Relaxed structures from a DFT study of interstitial C near the interface of SiO2 on 4H-SiC(11-20)

They can include metastable forms and reference structures, such as a clean host or a free molecule. Learned potentials proposed many of the starting structures, and made any amorphous part.

A periodic cell (C81H4O57Si106), relaxed in r2SCAN:
248
Lattice="10.6618 0 0 0 10.0772 0 0.455 0.5969 26.1351" pbc="T T T"
C 8.103 2.11 0.519
Si 2.804 0.151 0.609
C 2.826 2.075 0.574
C 6.417 9.516 0.616
Si 8.118 0.208 0.71
Si 4.57 5.186 0.715
C 4.55 7.075 0.657
C 10.047 7.218 0.742
Si 6.341 7.622 0.662
C 1.083 9.511 0.747
Si 1.02 2.631 0.754
Si 6.33 2.722 0.766
C 0.933 4.528 0.77
C 6.336 4.594 0.813
Si 9.92 5.35 0.78
Si 1.172 7.668 0.886
Si 9.022 2.729 2.131
Si 0.126 0.172 2.217
Si 5.448 0.15 2.159
Si 3.698 2.668 2.178
C 3.685 4.552 2.237
C 7.269 7.108 2.222
Si 3.718 7.713 2.246
Si 9.046 7.771 2.233
C 3.674 9.617 2.189
C 9.014 9.659 2.226
C 5.463 2.039 2.256
C 0.122 2.056 2.254
C 9.028 4.62 2.267
Si 1.911 5.162 2.283
Si 7.249 5.224 2.305
C 1.982 7.033 2.37
Si 2.802 0.17 3.742
C 2.796 2.062 3.736
C 8.137 2.092 3.719
C 6.358 9.619 3.723
Si 8.13 0.198 3.755
Si 1.014 2.683 3.788
Si 6.353 2.685 3.78
C 1.019 4.565 3.817
C 6.352 4.576 3.814
Si 4.579 5.202 3.78
Si 9.912 5.216 3.806
C 4.612 7.102 3.774
C 9.916 7.118 3.786
Si 1.037 7.722 3.822
Si 6.38 7.735 3.764
C 1.029 9.612 3.759
Si 0.137 0.173 5.303
Si 5.467 0.173 5.282
C 0.133 2.065 5.324
C 5.468 2.066 5.316
Si 3.688 2.688 5.29
Si 9.021 2.699 5.291
C 3.691 4.579 5.319
C 9.023 4.587 5.337
Si 1.916 5.208 5.339
Si 7.246 5.214 5.338
C 1.924 7.104 5.349
C 7.255 7.11 5.312
Si 3.702 7.729 5.308
Si 9.026 7.739 5.318
C 3.692 9.618 5.289
C 9.017 9.631 5.297
Si 2.803 0.175 6.833
Si 8.132 0.181 6.836
C 2.801 2.07 6.834
C 8.132 2.076 6.839
C 4.588 7.109 6.845
Si 6.363 7.736 6.846
C 1.025 9.623 6.846
C 6.356 9.624 6.831
Si 1.023 2.694 6.862
Si 6.354 2.695 6.856
C 1.028 4.583 6.877
C 6.359 4.585 6.873
Si 4.583 5.213 6.857
Si 9.915 5.218 6.871
C 9.917 7.115 6.861
Si 1.033 7.735 6.871
C 5.466 2.075 8.397
C 10.795 2.076 8.407
Si 3.687 2.695 8.377
Si 9.02 2.703 8.388
C 3.697 4.584 8.398
C 9.029 4.592 8.411
Si 1.92 5.216 8.413
Si 7.252 5.22 8.407
C 1.922 7.112 8.406
C 7.254 7.115 8.387
Si 3.699 7.734 8.379
Si 9.029 7.741 8.396
C 3.69 9.623 8.376
C 9.019 9.63 8.375
Si 5.466 10.257 8.376
Si 10.796 10.259 8.384
C 2.795 2.07 9.908
C 8.13 2.083 9.929
Si 6.352 2.702 9.942
Si 4.591 5.215 9.937
C 4.594 7.11 9.908
C 9.926 7.119 9.941
Si 1.037 7.742 9.94
Si 6.37 7.742 9.921
C 1.019 9.633 9.924
C 6.351 9.632 9.918
Si 2.796 10.255 9.914
Si 8.129 10.263 9.908
Si 1.021 2.702 9.954
C 1.037 4.589 9.959
C 6.37 4.591 9.952
Si 9.925 5.225 9.951
Si 3.677 2.694 11.441
Si 3.704 7.725 11.436
C 9.011 9.64 11.44
C 5.452 2.084 11.486
C 10.782 2.095 11.518
Si 9.014 2.722 11.469
C 3.705 4.576 11.477
C 9.05 4.608 11.503
Si 1.935 5.221 11.499
Si 7.268 5.224 11.489
C 1.928 7.112 11.473
C 7.282 7.121 11.456
Si 9.05 7.752 11.479
C 3.682 9.615 11.454
Si 5.443 10.268 11.453
Si 10.789 10.271 11.46
C 2.748 2.047 12.922
C 4.645 7.052 12.911
Si 8.07 10.291 12.939
C 8.088 2.095 12.986
Si 6.337 2.716 13.043
Si 4.612 5.175 13.023
Si 1.079 7.746 13.03
Si 6.376 7.757 12.961
C 1.011 9.617 12.982
C 6.306 9.65 12.983
Si 2.772 10.244 12.988
Si 1.033 2.739 13.069
C 1.089 4.637 13.082
C 6.399 4.598 13.053
Si 9.956 5.24 13.059
C 9.95 7.13 13.068
Si 3.583 2.607 14.448
Si 3.852 7.686 14.412
C 8.967 9.66 14.39
Si 10.7 10.229 14.448
Si 8.984 2.723 14.466
C 7.249 7.183 14.52
Si 8.949 7.851 14.485
C 3.728 9.532 14.482
C 10.733 2.023 14.558
C 5.371 2.053 14.57
C 3.746 4.51 14.6
C 9.064 4.613 14.603
Si 2.008 5.312 14.642
Si 7.312 5.317 14.552
C 2.064 7.205 14.564
Si 5.458 10.235 14.582
H 8.49 10.018 15.308
H 2.889 2.1 15.646
O 4.745 7.27 15.75
O 0.587 9.505 15.801
O 3.088 9.501 15.822
O 6.196 9.477 15.845
O 8.471 2.184 15.949
O 5.509 2.712 15.877
O 1.049 4.92 15.899
O 6.435 5.041 15.902
O 0.376 2.252 15.998
Si 4.997 4.295 16.009
Si 6.276 7.831 16.001
Si 1.803 8.451 15.964
O 9.429 7.679 16.127
Si 10.102 5.067 16.181
Si 9.715 2.474 16.978
C 9.75 6.749 16.965
O 1.639 7.649 17.342
O 9.708 4.042 17.378
O 4.338 4.604 17.435
O 6.896 7.466 17.454
O 9.654 1.672 18.349
Si 7.132 8.091 18.947
Si 4.534 4.273 18.998
Si 1.655 7.784 18.957
O 8.528 8.91 19.036
O 3.232 8.036 19.242
O 5.805 8.999 19.154
O 3.977 2.809 19.302
O 6.103 4.313 19.356
O 0.571 8.914 19.377
O 3.728 10.423 19.637
O 1.354 6.447 19.828
Si 9.293 1.983 19.907
O 3.723 5.322 19.894
Si 4.364 8.988 19.871
O 7.756 2.421 20.075
Si 9.779 9.163 20.052
O 1.701 1.939 20.244
O 7.17 7.046 20.172
Si 3.295 1.727 20.258
O 9.633 0.592 20.622
O 10.156 3.14 20.631
Si 6.883 3.659 20.618
Si 2.427 5.685 20.784
Si 0.959 2.942 21.27
O 7.737 4.822 21.331
O 1.71 4.367 21.367
O 9.689 8.292 21.403
O 4.565 8.6 21.426
Si 7.15 6.298 21.606
O 5.825 3.185 21.722
O 3.7 1.78 21.821
O 2.979 6.572 22.03
O 5.623 6.294 22.166
Si 4.382 7.315 22.389
Si 5.003 2.187 22.665
O 0.97 2.289 22.764
O 8.06 6.952 22.777
Si 8.958 8.295 22.837
O 5.89 0.893 22.992
O 7.979 9.54 23.142
Si 7.188 0.637 23.921
O 8.072 2.006 23.925
O 4.4 7.85 23.913
O 4.56 2.907 24.031
O 10.034 3.766 24.048
O 10.114 8.242 23.979
Si 0.852 3.119 24.145
O 2.228 3.996 24.318
O 7.587 4.546 24.438
Si 8.638 3.287 24.741
Si 3.643 3.659 25.109
Si 3.96 8.335 25.376
Si 10.298 8.965 25.405
O 6.471 10.461 25.384
O 4.313 5.09 25.53
Si 7.767 5.787 25.5
O 7.449 7.413 25.469
O 0.966 9.941 25.52
O 3.869 9.975 25.472
O 9.148 10.105 25.525
O 0.761 2.444 25.623
H 6.014 2.875 25.741
O 9.376 5.647 25.678
O 2.471 7.731 25.707
H 1.914 5.524 26.036

A periodic cell (C81H4O57Si106), relaxed in r2SCAN:
248
Lattice="10.6618 0 0 0 10.0772 0 0.455 0.5969 26.1351" pbc="T T T"
C 8.104 2.103 0.517
Si 2.804 0.147 0.607
C 2.828 2.071 0.57
C 6.417 9.51 0.616
Si 8.117 0.203 0.71
Si 4.57 5.181 0.712
C 4.55 7.071 0.657
C 10.048 7.214 0.746
Si 6.342 7.615 0.661
C 1.083 9.508 0.747
Si 1.022 2.628 0.753
Si 6.331 2.717 0.763
C 0.933 4.525 0.767
C 6.336 4.589 0.809
Si 9.919 5.346 0.777
Si 1.172 7.665 0.885
Si 9.021 2.727 2.13
Si 5.446 0.148 2.158
Si 0.125 0.171 2.217
Si 3.697 2.666 2.176
C 3.683 4.551 2.235
C 7.268 7.105 2.221
Si 3.717 7.711 2.245
Si 9.044 7.769 2.233
C 3.671 9.616 2.188
C 9.013 9.657 2.226
C 5.461 2.037 2.256
C 0.122 2.055 2.253
C 9.026 4.618 2.263
Si 1.91 5.161 2.281
Si 7.247 5.221 2.302
C 1.981 7.032 2.37
Si 2.799 0.171 3.742
C 2.793 2.063 3.736
C 8.133 2.092 3.718
C 6.355 9.62 3.723
Si 8.126 0.199 3.755
Si 1.011 2.684 3.788
Si 6.35 2.686 3.78
C 1.015 4.566 3.815
C 6.347 4.576 3.811
Si 4.575 5.203 3.778
Si 9.908 5.217 3.803
C 4.608 7.103 3.774
C 9.912 7.119 3.783
Si 1.034 7.723 3.82
Si 6.376 7.736 3.762
C 1.025 9.613 3.761
Si 0.132 0.177 5.306
Si 5.462 0.176 5.283
C 0.128 2.069 5.325
C 5.462 2.069 5.316
Si 3.683 2.692 5.29
Si 9.015 2.703 5.291
C 3.685 4.583 5.317
C 9.017 4.59 5.332
Si 1.91 5.212 5.337
Si 7.24 5.217 5.334
C 1.919 7.108 5.348
C 7.25 7.114 5.31
Si 3.697 7.733 5.307
Si 9.021 7.743 5.314
C 3.686 9.622 5.291
C 9.011 9.635 5.298
Si 2.797 0.182 6.836
Si 8.126 0.188 6.839
C 2.794 2.077 6.836
C 8.125 2.083 6.841
C 4.581 7.115 6.844
Si 6.356 7.742 6.843
C 6.349 9.631 6.833
Si 1.016 2.701 6.865
Si 6.347 2.701 6.856
C 1.02 4.589 6.876
C 6.351 4.591 6.869
Si 4.576 5.22 6.856
Si 9.907 5.224 6.864
C 9.911 7.121 6.852
Si 1.026 7.742 6.869
C 1.018 9.63 6.851
Si 10.789 0.192 8.392
C 5.458 2.084 8.399
C 10.787 2.086 8.413
Si 3.679 2.704 8.38
Si 9.011 2.711 8.391
C 3.687 4.594 8.397
C 9.018 4.599 8.401
Si 1.912 5.226 8.411
Si 7.242 5.229 8.401
C 1.916 7.123 8.403
C 7.246 7.124 8.382
Si 3.692 7.744 8.379
Si 9.021 7.75 8.383
C 3.682 9.633 8.38
C 9.011 9.64 8.38
Si 5.458 10.266 8.379
C 2.787 2.083 9.915
C 8.119 2.094 9.937
Si 6.342 2.713 9.945
C 6.356 4.602 9.944
Si 4.579 5.228 9.935
Si 9.912 5.236 9.935
C 4.586 7.122 9.907
C 9.918 7.131 9.914
Si 1.028 7.754 9.935
Si 6.36 7.753 9.915
C 1.01 9.647 9.937
C 6.343 9.644 9.922
Si 2.789 10.267 9.922
Si 8.12 10.276 9.918
Si 1.012 2.715 9.962
C 1.025 4.602 9.957
Si 3.667 2.708 11.448
C 7.273 7.136 11.444
Si 3.701 7.741 11.437
Si 9.043 7.768 11.444
C 5.445 2.098 11.494
C 10.772 2.112 11.533
Si 9.001 2.728 11.48
C 3.691 4.591 11.477
C 9.03 4.612 11.478
Si 1.924 5.239 11.496
Si 7.251 5.239 11.476
C 1.926 7.133 11.468
C 3.676 9.632 11.464
C 9.002 9.659 11.454
Si 5.44 10.282 11.463
Si 10.78 10.289 11.48
C 2.734 2.066 12.934
C 4.643 7.069 12.912
C 8.092 2.106 13.026
C 6.375 4.608 13.038
Si 4.591 5.193 13.023
Si 9.939 5.266 13.002
C 9.946 7.15 12.973
Si 1.069 7.772 13.018
Si 6.378 7.775 12.957
C 0.998 9.651 13.016
C 6.304 9.668 12.996
Si 2.765 10.262 13.003
Si 8.079 10.286 12.983
Si 6.331 2.726 13.054
Si 1.019 2.762 13.087
C 1.072 4.657 13.079
Si 3.852 7.709 14.416
C 8.985 9.623 14.446
Si 3.568 2.624 14.458
Si 8.979 2.787 14.498
Si 7.281 5.347 14.516
C 7.265 7.204 14.5
Si 9.014 7.785 14.464
C 3.719 9.551 14.498
Si 10.699 10.255 14.511
C 5.357 2.07 14.58
C 10.716 2.074 14.619
C 3.719 4.529 14.614
C 9.032 4.666 14.554
Si 1.982 5.355 14.638
C 2.065 7.237 14.55
Si 5.45 10.249 14.598
H 8.483 9.961 15.359
H 2.872 2.109 15.653
O 9.798 7.112 15.745
O 4.763 7.288 15.745
O 3.063 9.5 15.828
O 5.484 2.728 15.891
O 6.43 5.049 15.88
O 0.947 5.076 15.878
O 0.57 9.536 15.874
O 6.203 9.491 15.853
O 8.436 2.305 16.003
Si 4.987 4.315 16.012
Si 10.024 5.504 15.956
Si 6.303 7.842 15.985
Si 1.769 8.445 15.978
O 0.325 2.418 16.067
Si 9.667 2.456 17.055
O 6.967 7.456 17.417
O 1.634 7.636 17.359
O 4.356 4.622 17.452
C 9.497 5.16 17.743
O 9.453 3.879 17.974
O 9.667 1.507 18.337
Si 7.202 8.018 18.936
Si 4.572 4.246 19.003
Si 1.743 7.765 18.965
O 8.639 8.768 19.02
O 3.319 8.033 19.206
O 5.902 8.966 19.157
O 3.95 2.805 19.29
O 6.148 4.228 19.331
O 0.652 8.871 19.433
O 3.856 10.412 19.655
O 1.446 6.413 19.814
Si 9.319 1.898 19.901
O 3.816 5.306 19.935
Si 4.457 8.959 19.868
O 7.787 2.347 20.087
Si 9.842 9.088 20.075
O 7.176 6.983 20.171
Si 3.336 1.693 20.261
O 1.733 1.841 20.255
O 9.642 0.513 20.636
O 10.199 3.051 20.613
Si 6.924 3.601 20.611
Si 2.487 5.635 20.791
Si 0.999 2.874 21.261
O 1.756 4.302 21.32
O 7.766 4.77 21.329
O 9.729 8.227 21.428
O 4.619 8.542 21.419
Si 7.173 6.244 21.61
O 5.851 3.148 21.71
O 3.716 1.775 21.828
O 3.009 6.526 22.049
O 5.652 6.242 22.193
Si 4.415 7.272 22.399
Si 5.023 2.171 22.669
O 0.99 2.261 22.771
O 8.075 6.913 22.781
Si 8.97 8.258 22.848
O 5.9 0.87 22.995
O 7.99 9.51 23.139
Si 7.202 0.612 23.92
O 8.08 1.986 23.923
O 4.412 7.835 23.914
O 4.578 2.906 24.028
O 10.039 3.748 24.036
O 10.118 8.219 23.995
Si 0.858 3.105 24.142
O 2.235 3.984 24.309
O 7.591 4.532 24.436
Si 8.643 3.272 24.735
Si 3.65 3.651 25.104
Si 3.963 8.328 25.373
Si 10.297 8.959 25.411
O 6.476 10.446 25.381
O 4.313 5.085 25.527
Si 7.769 5.777 25.495
O 7.45 7.405 25.468
O 0.963 9.938 25.521
O 3.87 9.97 25.469
O 9.145 10.097 25.524
O 0.763 2.44 25.623
H 6.014 2.864 25.741
O 9.379 5.639 25.673
O 2.471 7.729 25.705
H 1.915 5.52 26.032

A periodic cell (C81H4O57Si106, charge +1, net moment 1 μB), relaxed in r2SCAN:
248
Lattice="10.6618 0 0 0 10.0772 0 0.455 0.5969 26.1351" pbc="T T T"
C 8.098 2.132 0.521
Si 2.803 0.176 0.626
C 2.822 2.097 0.587
C 6.416 9.536 0.623
Si 8.118 0.229 0.713
Si 4.568 5.208 0.721
C 4.551 7.096 0.657
C 10.048 7.239 0.723
Si 6.343 7.639 0.655
Si 1.017 2.65 0.777
Si 6.325 2.74 0.769
C 0.931 4.545 0.782
C 6.333 4.612 0.816
Si 9.92 5.367 0.782
C 1.087 9.53 0.758
Si 1.174 7.684 0.881
Si 9.018 2.742 2.136
Si 0.125 0.183 2.225
Si 5.448 0.16 2.167
Si 3.696 2.681 2.187
C 3.683 4.565 2.241
C 7.269 7.119 2.215
Si 3.717 7.725 2.249
Si 9.046 7.783 2.224
C 3.674 9.629 2.198
C 9.014 9.67 2.226
C 5.46 2.049 2.257
C 0.117 2.067 2.266
C 9.026 4.633 2.268
Si 1.91 5.174 2.29
Si 7.248 5.235 2.307
C 1.98 7.044 2.366
Si 2.8 0.174 3.748
C 2.793 2.066 3.741
C 8.133 2.095 3.721
C 6.357 9.622 3.727
Si 8.127 0.201 3.756
Si 1.011 2.687 3.796
Si 6.351 2.689 3.782
C 1.016 4.568 3.821
C 6.348 4.579 3.814
Si 4.577 5.206 3.782
Si 9.909 5.22 3.805
C 4.611 7.106 3.774
C 9.914 7.121 3.777
Si 1.035 7.726 3.819
Si 6.378 7.738 3.76
C 1.027 9.615 3.764
Si 0.133 0.169 5.306
Si 5.464 0.168 5.284
C 0.128 2.06 5.328
C 5.464 2.061 5.316
Si 3.685 2.684 5.292
Si 9.017 2.695 5.291
C 3.687 4.574 5.32
C 9.018 4.581 5.334
Si 1.913 5.204 5.34
Si 7.242 5.209 5.335
C 1.922 7.099 5.346
C 7.253 7.105 5.308
Si 3.699 7.725 5.306
Si 9.023 7.735 5.31
C 3.689 9.614 5.293
C 9.014 9.626 5.298
Si 2.799 0.163 6.834
Si 8.128 0.169 6.836
C 2.796 2.058 6.836
C 8.127 2.063 6.84
C 4.585 7.096 6.843
Si 6.359 7.724 6.839
C 1.021 9.611 6.849
C 6.352 9.612 6.832
Si 1.019 2.682 6.862
Si 6.35 2.683 6.854
C 1.022 4.57 6.878
C 6.354 4.572 6.871
Si 4.579 5.201 6.855
Si 9.91 5.206 6.864
C 9.914 7.102 6.851
Si 1.028 7.723 6.865
C 5.461 2.054 8.397
C 10.789 2.055 8.409
Si 3.682 2.675 8.375
Si 9.014 2.68 8.386
C 3.69 4.564 8.397
C 9.021 4.569 8.405
Si 1.915 5.197 8.407
Si 7.245 5.2 8.399
C 1.919 7.092 8.401
C 7.25 7.095 8.381
Si 3.695 7.715 8.373
Si 9.024 7.721 8.38
C 3.685 9.603 8.378
C 9.014 9.609 8.378
Si 5.461 10.237 8.373
Si 10.791 10.239 8.384
C 2.79 2.043 9.91
C 8.122 2.052 9.931
Si 1.016 2.672 9.949
Si 6.345 2.673 9.939
C 6.36 4.562 9.946
Si 4.583 5.189 9.929
Si 9.917 5.195 9.932
C 4.59 7.082 9.903
C 9.921 7.089 9.919
Si 1.032 7.713 9.928
Si 6.363 7.715 9.909
C 1.014 9.604 9.928
C 6.346 9.604 9.919
Si 2.792 10.227 9.913
Si 8.122 10.234 9.91
C 1.028 4.56 9.958
Si 3.672 2.657 11.438
C 7.276 7.087 11.445
Si 3.704 7.693 11.427
Si 9.044 7.718 11.443
C 5.449 2.05 11.489
C 10.775 2.058 11.517
Si 9.004 2.669 11.469
C 3.695 4.54 11.476
C 9.029 4.557 11.485
Si 1.93 5.186 11.488
Si 7.251 5.192 11.473
C 1.93 7.077 11.463
C 3.679 9.582 11.457
C 9.005 9.605 11.45
Si 5.442 10.234 11.452
Si 10.783 10.234 11.46
C 2.741 2.007 12.924
C 4.646 7.013 12.906
Si 6.376 7.723 12.948
C 8.091 2.041 13.012
Si 6.332 2.666 13.046
C 6.378 4.551 13.042
Si 4.593 5.138 13.013
Si 9.948 5.2 12.984
C 9.948 7.081 12.993
Si 1.076 7.705 13.006
C 1.007 9.577 12.992
C 6.302 9.613 12.991
Si 2.77 10.203 12.987
Si 8.076 10.221 12.971
Si 1.026 2.688 13.058
C 1.075 4.59 13.084
Si 3.57 2.561 14.45
Si 3.854 7.649 14.404
C 8.984 9.544 14.439
Si 8.988 2.678 14.485
Si 7.258 5.285 14.52
C 7.258 7.14 14.505
C 2.066 7.159 14.548
Si 8.999 7.713 14.467
C 3.716 9.491 14.488
Si 10.707 10.162 14.466
C 5.358 2.017 14.577
C 10.731 1.98 14.565
C 3.723 4.467 14.61
C 9.017 4.567 14.572
Si 2.001 5.281 14.627
Si 5.445 10.2 14.583
H 8.485 9.89 15.349
H 2.879 2.051 15.649
O 4.757 7.235 15.741
Si 10.053 5.385 15.826
O 9.748 6.974 15.793
O 0.56 9.427 15.837
O 3.06 9.443 15.822
O 6.2 9.447 15.841
O 5.49 2.676 15.888
O 0.943 4.983 15.895
O 6.431 4.996 15.899
O 8.448 2.173 15.968
O 0.364 2.314 15.995
Si 4.982 4.258 16.011
Si 6.287 7.803 15.974
Si 1.787 8.371 15.963
Si 9.734 1.863 16.956
O 1.647 7.55 17.342
O 4.338 4.605 17.436
O 6.942 7.462 17.426
C 9.571 5.263 17.759
O 9.654 2.854 18.258
O 9.328 5.623 18.79
Si 1.756 7.777 18.941
Si 7.142 8.153 18.897
O 8.606 8.864 18.913
Si 4.564 4.277 18.996
O 5.846 9.106 19.096
O 3.333 8.027 19.185
O 4.047 2.795 19.284
O 6.135 4.349 19.346
O 0.642 8.897 19.297
O 3.646 10.427 19.62
Si 9.351 2.363 19.811
O 1.423 6.467 19.847
Si 4.404 9.046 19.834
O 9.799 0.845 19.928
O 3.762 5.311 19.913
Si 9.849 9.324 19.87
O 7.164 7.115 20.123
Si 3.298 1.761 20.243
O 1.715 2.071 20.239
O 7.795 2.519 20.16
Si 6.866 3.737 20.662
O 10.194 3.299 20.802
Si 2.501 5.722 20.827
O 7.742 4.909 21.321
Si 1.023 3.021 21.352
O 4.632 8.674 21.386
O 9.717 8.768 21.365
O 1.786 4.436 21.465
Si 7.209 6.406 21.58
O 5.794 3.272 21.744
O 3.711 1.802 21.798
O 3.064 6.657 22.02
O 5.716 6.424 22.209
Si 4.45 7.42 22.394
O 8.243 7.071 22.615
Si 4.985 2.239 22.673
O 1.028 2.302 22.806
Si 9.014 8.476 22.786
O 5.876 0.954 22.996
O 7.937 9.602 23.163
Si 7.16 0.701 23.945
O 8.058 2.055 23.926
O 4.426 7.953 23.907
O 10.162 8.362 23.924
O 4.524 2.945 24.032
O 10.038 3.776 24.042
Si 0.854 3.141 24.184
O 2.212 4.038 24.354
O 7.593 4.59 24.424
Si 8.638 3.326 24.748
Si 3.63 3.691 25.134
Si 3.965 8.378 25.385
Si 10.31 9.009 25.395
O 6.459 10.51 25.402
O 4.309 5.12 25.535
Si 7.767 5.809 25.51
O 7.448 7.431 25.453
O 0.976 9.98 25.53
O 3.872 10.015 25.485
O 9.149 10.136 25.523
O 0.75 2.463 25.651
H 6.007 2.909 25.738
O 9.377 5.656 25.682
O 2.478 7.761 25.696
H 1.915 5.54 26.048

A periodic cell (C81H4O57Si106, charge +1, net moment 1 μB), relaxed in r2SCAN:
248
Lattice="10.6618 0 0 0 10.0772 0 0.455 0.5969 26.1351" pbc="T T T"
C 8.103 2.119 0.517
Si 2.803 0.164 0.618
C 2.823 2.085 0.586
C 6.418 9.525 0.61
Si 8.118 0.217 0.707
Si 4.572 5.195 0.714
C 4.551 7.084 0.655
C 10.048 7.227 0.738
Si 6.343 7.63 0.657
Si 1.021 2.643 0.774
Si 6.329 2.73 0.763
C 0.934 4.538 0.778
C 6.337 4.602 0.81
Si 9.921 5.358 0.779
C 1.085 9.52 0.753
Si 1.173 7.676 0.885
Si 9.02 2.736 2.131
Si 0.125 0.179 2.22
Si 5.447 0.157 2.156
Si 3.698 2.676 2.182
C 3.685 4.559 2.236
C 7.269 7.114 2.218
Si 3.719 7.72 2.246
Si 9.045 7.778 2.229
C 3.674 9.623 2.192
C 9.013 9.665 2.224
C 5.462 2.045 2.254
C 0.119 2.062 2.264
C 9.027 4.627 2.264
Si 1.912 5.17 2.285
Si 7.249 5.23 2.302
C 1.982 7.04 2.37
Si 2.8 0.174 3.743
C 2.794 2.066 3.739
C 8.134 2.095 3.718
C 6.356 9.622 3.722
Si 8.127 0.202 3.752
Si 1.013 2.687 3.792
Si 6.352 2.689 3.778
C 1.017 4.568 3.817
C 6.349 4.579 3.81
Si 4.578 5.206 3.777
Si 9.91 5.22 3.801
C 4.611 7.106 3.773
C 9.914 7.121 3.781
Si 1.035 7.726 3.819
Si 6.378 7.739 3.759
C 1.027 9.616 3.762
Si 0.133 0.174 5.304
Si 5.464 0.173 5.279
C 0.129 2.065 5.327
C 5.464 2.066 5.314
Si 3.686 2.689 5.288
Si 9.017 2.7 5.287
C 3.688 4.58 5.317
C 9.019 4.586 5.33
Si 1.914 5.21 5.335
Si 7.243 5.215 5.33
C 1.922 7.105 5.348
C 7.253 7.111 5.309
Si 3.699 7.73 5.304
Si 9.023 7.74 5.311
C 3.689 9.619 5.291
C 9.013 9.631 5.298
Si 2.799 0.173 6.832
Si 8.128 0.179 6.834
C 2.796 2.068 6.835
C 8.127 2.073 6.838
Si 6.35 2.693 6.85
Si 4.579 5.212 6.85
C 4.585 7.106 6.843
Si 6.359 7.734 6.838
C 6.352 9.622 6.831
Si 1.019 2.692 6.859
C 1.023 4.58 6.874
C 6.354 4.582 6.867
Si 9.911 5.216 6.857
C 9.914 7.112 6.853
Si 1.029 7.733 6.864
C 1.021 9.622 6.85
C 5.46 2.069 8.395
C 10.789 2.071 8.409
Si 3.682 2.69 8.372
Si 9.014 2.696 8.38
C 3.69 4.579 8.394
C 9.021 4.584 8.396
Si 1.916 5.213 8.401
Si 7.246 5.215 8.392
C 1.919 7.108 8.402
C 7.249 7.109 8.382
Si 3.695 7.73 8.372
Si 9.024 7.736 8.381
C 3.685 9.618 8.378
C 9.014 9.624 8.38
Si 5.461 10.251 8.372
Si 10.791 10.254 8.385
C 2.789 2.063 9.909
C 8.121 2.071 9.928
Si 1.017 2.694 9.945
Si 6.344 2.693 9.934
C 6.36 4.581 9.939
Si 4.584 5.209 9.924
Si 9.917 5.216 9.918
C 4.59 7.102 9.905
C 9.921 7.11 9.923
Si 1.032 7.735 9.929
Si 6.364 7.734 9.909
C 1.013 9.626 9.934
C 6.346 9.623 9.921
Si 2.792 10.247 9.914
Si 8.122 10.252 9.911
C 1.029 4.582 9.951
Si 3.67 2.683 11.435
C 7.277 7.111 11.447
Si 3.704 7.718 11.429
Si 9.046 7.742 11.449
C 5.447 2.072 11.487
C 10.774 2.085 11.519
Si 9.004 2.696 11.456
C 3.697 4.566 11.47
C 9.032 4.583 11.463
Si 1.933 5.216 11.478
Si 7.253 5.215 11.463
C 1.928 7.108 11.468
C 3.678 9.607 11.46
C 9.006 9.629 11.457
Si 5.442 10.256 11.453
Si 10.784 10.26 11.47
C 2.74 2.037 12.926
C 4.645 7.041 12.911
C 8.085 2.058 13.004
Si 6.324 2.693 13.04
C 6.379 4.576 13.03
Si 4.596 5.165 13.008
Si 9.953 5.238 12.954
C 9.949 7.118 13.007
Si 1.076 7.744 13.014
Si 6.377 7.747 12.952
C 1.002 9.62 13.013
C 6.303 9.637 12.994
Si 2.77 10.232 12.993
Si 8.078 10.236 12.979
Si 1.03 2.728 13.053
C 1.081 4.626 13.068
Si 3.573 2.593 14.449
Si 8.979 2.732 14.435
Si 3.857 7.682 14.412
C 9.03 4.609 14.502
Si 7.264 5.316 14.502
C 7.256 7.17 14.509
Si 9 7.734 14.5
C 3.718 9.523 14.492
C 8.985 9.577 14.465
Si 10.704 10.205 14.503
C 5.36 2.042 14.575
C 10.718 2.032 14.578
C 3.731 4.498 14.606
Si 2.012 5.325 14.608
C 2.067 7.203 14.552
Si 5.448 10.222 14.589
H 8.483 9.934 15.371
H 2.88 2.084 15.649
O 4.759 7.263 15.749
Si 10.052 5.396 15.792
O 9.709 6.966 15.844
O 3.056 9.484 15.821
O 6.203 9.471 15.848
O 5.49 2.698 15.887
O 0.952 5.03 15.857
O 6.449 5.006 15.884
O 0.557 9.478 15.873
O 8.448 2.334 15.988
O 0.364 2.406 16.019
Si 4.993 4.285 16.011
Si 6.292 7.825 15.992
Si 1.784 8.414 15.979
Si 9.709 2.58 16.947
O 9.588 4.467 17.277
O 4.356 4.617 17.441
O 6.955 7.471 17.434
O 1.635 7.597 17.352
O 9.694 2.082 18.414
C 9.136 4.99 18.389
Si 7.164 8.103 18.935
Si 4.556 4.268 19.004
Si 1.728 7.772 18.959
O 8.606 8.864 18.984
O 5.853 9.038 19.131
O 3.303 8.026 19.21
O 3.962 2.816 19.286
O 6.133 4.272 19.343
O 0.624 8.891 19.366
O 3.719 10.425 19.596
O 1.407 6.429 19.817
O 3.781 5.33 19.914
Si 4.406 9.013 19.851
Si 9.309 2.091 20.013
Si 9.83 9.171 20.026
Si 3.294 1.724 20.245
O 7.758 2.42 20.203
O 7.185 7.069 20.165
O 1.697 1.96 20.255
O 9.695 0.628 20.494
Si 6.863 3.681 20.669
O 10.179 3.189 20.792
Si 2.482 5.69 20.803
Si 1.019 2.951 21.341
O 1.78 4.371 21.395
O 7.722 4.849 21.352
O 9.717 8.355 21.399
O 4.596 8.641 21.407
Si 7.161 6.336 21.613
O 5.766 3.241 21.741
O 3.71 1.753 21.8
O 3.003 6.622 22.021
O 5.639 6.345 22.171
Si 4.402 7.368 22.391
Si 4.986 2.191 22.674
O 1.038 2.276 22.814
O 8.095 6.986 22.758
Si 8.981 8.334 22.836
O 5.906 0.919 22.976
O 7.994 9.575 23.121
Si 7.196 0.659 23.919
O 8.079 2.026 23.918
O 4.408 7.901 23.908
O 4.522 2.889 24.039
O 10.045 3.763 24.038
O 10.133 8.27 23.972
Si 0.861 3.128 24.18
O 2.222 4.025 24.346
O 7.594 4.561 24.43
Si 8.645 3.302 24.742
Si 3.638 3.668 25.126
Si 3.962 8.357 25.381
Si 10.303 8.981 25.408
O 6.476 10.471 25.375
O 4.322 5.097 25.526
Si 7.771 5.795 25.501
O 7.453 7.421 25.463
O 0.968 9.959 25.526
O 3.873 9.996 25.479
O 9.148 10.116 25.519
O 0.755 2.453 25.649
H 6.013 2.885 25.736
O 9.381 5.649 25.675
O 2.474 7.747 25.703
H 1.916 5.531 26.043
